Relaxed structures: I4/mcm Ni2B(110) on Fm-3m VN(100)

3 cells of Ni2B(110) on 5 of VN(100), with [001] along [001]; the film is strained by −1.8% and −2.3% in the plane and +1.8% along its normal. The learned potential PET-MAD placed the film on the substrate, for up to three pairs of terminations. DFT then relaxed up to 6 Å on each side of the interface, with the rest of the substrate held and the rest of the film rigid, and the same atoms of each slab alone.

The interface (24 B, 30 N, 48 Ni and 30 V atoms), relaxed in r2SCAN+rVV10:
132
Lattice="2.8987 2.8987 0 -8.6962 5.7975 0 0 0 38.4" pbc="T T F"
N -2.894 2.902 6.619
N 0.005 2.902 6.619
N -8.692 5.801 6.619
N -5.793 5.801 6.619
N -2.894 5.801 6.619
V -1.449 1.45 6.868
V 1.45 1.45 6.868
V -4.348 4.349 6.868
V -1.449 4.349 6.868
V -4.348 7.248 6.868
V -2.897 2.895 8.669
V 0.002 2.895 8.669
V -5.795 5.794 8.669
V -2.897 5.794 8.669
V -5.795 8.693 8.669
N -1.445 1.447 8.78
N -4.344 4.346 8.78
N -1.445 4.346 8.78
N -7.243 7.245 8.78
N -4.344 7.245 8.78
N 0 0 10.815
V -1.449 1.449 10.815
V 1.449 1.449 10.815
N -2.899 2.899 10.815
N 0 2.899 10.815
V -4.348 4.348 10.815
V -1.449 4.348 10.815
N -5.798 5.798 10.815
N -2.899 5.798 10.815
V -4.348 7.247 10.815
V 2.768 2.81 12.782
V 0.159 2.883 12.759
V -2.885 3.073 12.82
N -4.479 4.341 12.786
V -2.899 5.577 12.766
V -5.874 5.923 12.797
N -4.356 7.224 12.845
N 1.368 1.377 12.924
N -1.429 1.499 12.898
N -1.324 4.34 12.862
N -2.907 2.873 14.849
V -4.323 4.418 14.779
N -2.848 5.805 14.777
V -1.438 4.255 14.892
N -5.862 5.809 14.862
V -4.35 7.198 14.901
N 0.039 2.951 14.961
N -5.816 8.647 14.966
V -1.345 1.479 15.052
V 1.328 1.477 15.103
V -2.943 5.747 16.705
V -2.937 3.046 16.797
N -4.361 4.325 16.81
V -5.63 5.753 16.804
V -0.182 3.062 16.95
V -5.646 8.456 16.946
N -1.472 1.491 17.07
N -1.502 4.457 17.078
N -7.222 7.204 17.073
N -4.223 7.184 17.09
Ni -1.138 1.081 18.886
Ni 1.099 1.733 18.894
Ni -2.036 4.885 18.902
Ni -3.791 6.638 18.917
Ni -2.721 2.659 19.169
Ni -6.013 5.955 19.173
Ni -0.482 3.322 20.014
Ni -4.363 4.311 19.987
Ni -5.356 8.194 20.017
B -0.022 1.41 20.664
B 1.429 2.86 20.661
B -2.413 3.865 20.713
B -6.321 4.75 20.723
B -1.028 5.254 20.719
B -4.81 6.262 20.719
Ni -1.939 1.88 21.308
Ni -2.916 5.759 21.275
Ni -6.798 6.737 21.308
Ni -3.557 3.5 22.448
Ni -5.177 5.118 22.45
Ni -0.351 0.29 22.452
Ni 0.311 2.529 22.451
Ni -1.306 4.147 22.46
Ni -4.529 7.37 22.461
Ni -1.951 1.892 23.64
Ni -2.918 5.758 23.625
Ni -6.785 6.725 23.64
B -0.019 1.409 24.224
B 1.43 2.86 24.226
B -2.435 3.826 24.226
B -6.3 4.792 24.226
B -0.985 5.274 24.224
B -4.85 6.241 24.224
Ni -0.503 3.342 24.822
Ni -4.368 4.308 24.822
Ni -5.334 8.173 24.822
Ni -1.138 1.081 25.996
Ni 1.1 1.738 25.997
Ni -2.765 2.705 25.997
Ni -2.104 4.946 25.996
Ni -5.969 5.912 25.996
Ni -3.731 6.57 25.997
Ni -0.502 3.343 27.17
Ni -4.368 4.309 27.17
Ni -5.334 8.174 27.17
B -0.02 1.411 27.76
B 1.429 2.858 27.759
B -2.437 3.824 27.759
B -6.302 4.791 27.759
B -0.986 5.276 27.76
B -4.851 6.242 27.76
Ni -1.952 1.893 28.362
Ni -2.919 5.758 28.362
Ni -6.784 6.724 28.362
Ni -0.348 0.283 29.507
Ni 0.305 2.53 29.513
Ni -3.56 3.496 29.513
Ni -1.314 4.148 29.507
Ni -5.179 5.114 29.507
Ni -4.526 7.361 29.513
Ni -1.956 1.891 30.742
Ni -2.922 5.756 30.742
Ni -6.787 6.722 30.742
B -0.024 1.404 31.273
B 1.435 2.861 31.275
B -2.43 3.828 31.275
B -6.295 4.794 31.275
B -0.99 5.269 31.273
B -4.855 6.235 31.273
Ni -0.501 3.336 31.821
Ni -4.366 4.302 31.821
Ni -5.332 8.167 31.821

The strained slab of I4/mcm Ni2B(110) alone (24 B and 48 Ni atoms), relaxed in r2SCAN+rVV10:
72
Lattice="2.8987 2.8987 0 -8.6962 5.7975 0 0 0 25.92" pbc="T T F"
Ni -1.111 1.149 6.565
Ni 1.118 1.818 6.565
Ni -2.747 2.784 6.565
Ni -2.077 5.014 6.565
Ni -5.942 5.98 6.565
Ni -3.713 6.649 6.565
Ni -0.479 3.416 7.501
Ni -4.344 4.382 7.501
Ni -5.311 8.247 7.501
B 0.004 1.483 8.208
B 1.453 2.933 8.211
B -2.412 3.899 8.211
B -6.277 4.865 8.211
B -0.963 5.348 8.208
B -4.828 6.314 8.208
Ni -1.929 1.967 8.834
Ni -2.895 5.832 8.834
Ni -6.76 6.798 8.834
Ni -0.323 0.36 9.964
Ni 0.33 2.607 9.965
Ni -3.535 3.573 9.965
Ni -1.289 4.225 9.964
Ni -5.154 5.191 9.964
Ni -4.501 7.438 9.965
Ni -1.929 1.966 11.161
Ni -2.895 5.831 11.161
Ni -6.761 6.798 11.161
B 0.004 1.483 11.739
B 1.453 2.933 11.739
B -2.412 3.899 11.739
B -6.277 4.866 11.739
B -0.963 5.348 11.739
B -4.828 6.314 11.739
Ni -0.48 3.416 12.336
Ni -4.345 4.382 12.336
Ni -5.311 8.247 12.336
Ni -1.115 1.155 13.51
Ni 1.123 1.812 13.511
Ni -2.742 2.778 13.511
Ni -2.082 5.02 13.51
Ni -5.947 5.986 13.51
Ni -3.709 6.643 13.511
Ni -0.48 3.416 14.684
Ni -4.345 4.382 14.684
Ni -5.311 8.248 14.684
B 0.002 1.485 15.274
B 1.451 2.932 15.273
B -2.414 3.898 15.273
B -6.279 4.864 15.273
B -0.964 5.35 15.274
B -4.829 6.316 15.274
Ni -1.93 1.967 15.876
Ni -2.896 5.832 15.876
Ni -6.761 6.798 15.876
Ni -0.325 0.357 17.021
Ni 0.328 2.604 17.027
Ni -3.537 3.57 17.027
Ni -1.291 4.222 17.021
Ni -5.157 5.188 17.021
Ni -4.504 7.435 17.027
Ni -1.933 1.965 18.256
Ni -2.899 5.83 18.256
Ni -6.764 6.796 18.256
B -0.001 1.478 18.788
B 1.458 2.935 18.789
B -2.408 3.901 18.789
B -6.273 4.868 18.789
B -0.967 5.343 18.788
B -4.832 6.309 18.788
Ni -0.478 3.41 19.335
Ni -4.343 4.376 19.335
Ni -5.31 8.241 19.335

The interface (24 B, 30 N, 48 Ni and 30 V atoms), relaxed in r2SCAN+rVV10:
132
Lattice="2.8987 2.8987 0 -8.6962 5.7975 0 0 0 38.4" pbc="T T F"
N -2.894 2.902 6.636
N 0.005 2.902 6.636
N -8.692 5.801 6.636
N -5.793 5.801 6.636
N -2.894 5.801 6.636
V -1.449 1.45 6.885
V 1.45 1.45 6.885
V -4.348 4.349 6.885
V -1.449 4.349 6.885
V -4.348 7.248 6.885
V -2.897 2.895 8.686
V 0.002 2.895 8.686
V -5.795 5.794 8.686
V -2.897 5.794 8.686
V -5.795 8.693 8.686
N -1.445 1.447 8.797
N -4.344 4.346 8.797
N -1.445 4.346 8.797
N -7.243 7.245 8.797
N -4.344 7.245 8.797
N 0 0 10.832
V -1.449 1.449 10.832
V 1.449 1.449 10.832
N -2.899 2.899 10.832
N 0 2.899 10.832
V -4.348 4.348 10.832
V -1.449 4.348 10.832
N -5.798 5.798 10.832
N -2.899 5.798 10.832
V -4.348 7.247 10.832
N -1.53 1.426 12.822
V 0.012 2.716 12.77
N -1.431 4.333 12.836
V -5.638 5.746 12.782
V -3.021 5.695 12.834
V 0.037 0.118 12.898
V -2.941 3.015 12.853
N -4.418 4.248 12.884
N -7.137 7.229 12.896
N -4.338 7.29 12.891
V -1.31 1.376 14.836
N 0.007 2.88 14.831
N -2.904 2.807 14.892
V -1.583 4.331 14.874
N -5.755 5.784 14.92
N -2.914 5.86 14.94
N 2.851 2.859 14.968
V -4.234 4.345 15.017
V -7.271 7.13 14.966
V -4.425 7.385 14.963
N -1.425 1.381 16.841
V -0.098 2.908 16.769
V -2.769 2.804 16.888
N -4.362 4.335 16.9
N -1.412 4.306 16.895
V -2.776 5.599 16.929
V -5.924 5.895 16.887
N -4.424 7.301 17.011
N 1.378 1.49 17.08
V -5.798 8.654 17.644
Ni 0.721 2.134 18.948
Ni -4.137 6.993 18.868
Ni -3.226 3.17 19.098
B -1.251 2.698 19.547
B -5.164 3.646 19.65
B 0.154 4.101 19.559
B -3.695 5.114 19.648
B -7.585 6.001 19.647
B -6.044 7.54 19.644
Ni -0.821 0.776 20.134
Ni -5.633 5.59 20.137
Ni -1.767 4.61 20.17
Ni -0.151 3.001 21.346
Ni -7.229 7.184 21.341
Ni -2.39 2.34 21.355
Ni -4.022 3.972 21.383
Ni -3.373 6.222 21.352
Ni -4.97 7.825 21.372
Ni -0.789 0.743 22.51
Ni -1.761 4.611 22.527
Ni -5.627 5.578 22.522
B -1.279 2.674 23.114
B -5.135 3.648 23.131
B 0.176 4.128 23.113
B -3.697 5.085 23.131
B -7.554 6.07 23.128
B -6.116 7.507 23.128
Ni 0.653 2.199 23.713
Ni -3.204 3.154 23.727
Ni -4.176 7.026 23.711
Ni -1.608 1.557 24.891
Ni -0.947 3.799 24.89
Ni -4.812 4.765 24.89
Ni -2.574 5.422 24.891
Ni -6.439 6.388 24.891
Ni -5.778 8.63 24.89
Ni 0.655 2.195 26.065
Ni -3.21 3.161 26.065
Ni -4.176 7.026 26.065
B -1.277 2.678 26.662
B -5.142 3.644 26.662
B 0.172 4.128 26.663
B -3.693 5.094 26.663
B -7.558 6.06 26.663
B -6.109 7.509 26.662
Ni -0.795 0.745 27.259
Ni -1.761 4.61 27.259
Ni -5.626 5.576 27.259
Ni -2.399 2.353 28.433
Ni -0.154 3.006 28.432
Ni -4.019 3.972 28.432
Ni -3.365 6.218 28.433
Ni -7.23 7.184 28.433
Ni -4.986 7.837 28.432
Ni -0.793 0.747 29.568
Ni -1.76 4.612 29.568
Ni -5.625 5.578 29.568
B -1.277 2.679 30.194
B -5.142 3.645 30.194
B 0.173 4.127 30.194
B -3.692 5.093 30.194
B -7.557 6.059 30.194
B -6.108 7.51 30.194
Ni 0.657 2.194 30.874
Ni -3.208 3.16 30.874
Ni -4.174 7.025 30.874
Ni -1.606 1.558 31.825
Ni -0.946 3.798 31.825
Ni -4.811 4.764 31.825
Ni -2.572 5.423 31.825
Ni -6.437 6.389 31.825
Ni -5.778 8.629 31.825

The strained slab of I4/mcm Ni2B(110) alone (24 B and 48 Ni atoms), relaxed in r2SCAN+rVV10:
72
Lattice="2.8987 2.8987 0 -8.6962 5.7975 0 0 0 25.92" pbc="T T F"
Ni 0.749 2.212 6.543
Ni -3.116 3.178 6.543
Ni -4.082 7.043 6.543
B -1.184 2.697 7.133
B -5.049 3.663 7.133
B 0.264 4.144 7.129
B -3.601 5.111 7.129
B -7.466 6.077 7.129
B -6.015 7.528 7.133
Ni -0.702 0.764 7.654
Ni -1.668 4.629 7.654
Ni -5.533 5.595 7.654
Ni -2.309 2.37 8.873
Ni -0.06 3.021 8.873
Ni -3.925 3.987 8.873
Ni -3.275 6.235 8.873
Ni -7.14 7.202 8.873
Ni -4.891 7.852 8.873
Ni -0.701 0.763 10.025
Ni -1.667 4.628 10.025
Ni -5.532 5.595 10.025
B -1.184 2.696 10.634
B -5.049 3.662 10.634
B 0.265 4.145 10.634
B -3.6 5.112 10.634
B -7.465 6.078 10.634
B -6.016 7.527 10.634
Ni 0.748 2.213 11.235
Ni -3.117 3.179 11.235
Ni -4.083 7.044 11.235
Ni -1.515 1.575 12.405
Ni -0.854 3.817 12.404
Ni -4.719 4.783 12.404
Ni -2.481 5.44 12.405
Ni -8.584 5.749 12.404
Ni -6.346 6.407 12.405
Ni 0.748 2.213 13.578
Ni -3.117 3.179 13.578
Ni -4.083 7.044 13.578
B -1.184 2.696 14.175
B -5.049 3.662 14.175
B 0.265 4.146 14.176
B -3.6 5.112 14.176
B -7.465 6.078 14.176
B -6.016 7.527 14.175
Ni -0.702 0.763 14.773
Ni -1.668 4.628 14.773
Ni -5.533 5.594 14.773
Ni -2.306 2.371 15.946
Ni -0.061 3.024 15.946
Ni -3.926 3.99 15.946
Ni -3.272 6.236 15.946
Ni -7.137 7.202 15.946
Ni -4.893 7.855 15.946
Ni -0.701 0.765 17.082
Ni -1.667 4.63 17.082
Ni -5.532 5.596 17.082
B -1.184 2.697 17.708
B -5.049 3.663 17.708
B 0.266 4.145 17.707
B -3.599 5.111 17.707
B -7.464 6.078 17.707
B -6.015 7.529 17.708
Ni 0.75 2.212 18.388
Ni -3.115 3.178 18.388
Ni -4.081 7.043 18.388
Ni -1.513 1.576 19.338
Ni -0.853 3.816 19.338
Ni -4.718 4.782 19.338
Ni -2.479 5.441 19.338
Ni -8.583 5.748 19.338
Ni -6.344 6.407 19.338
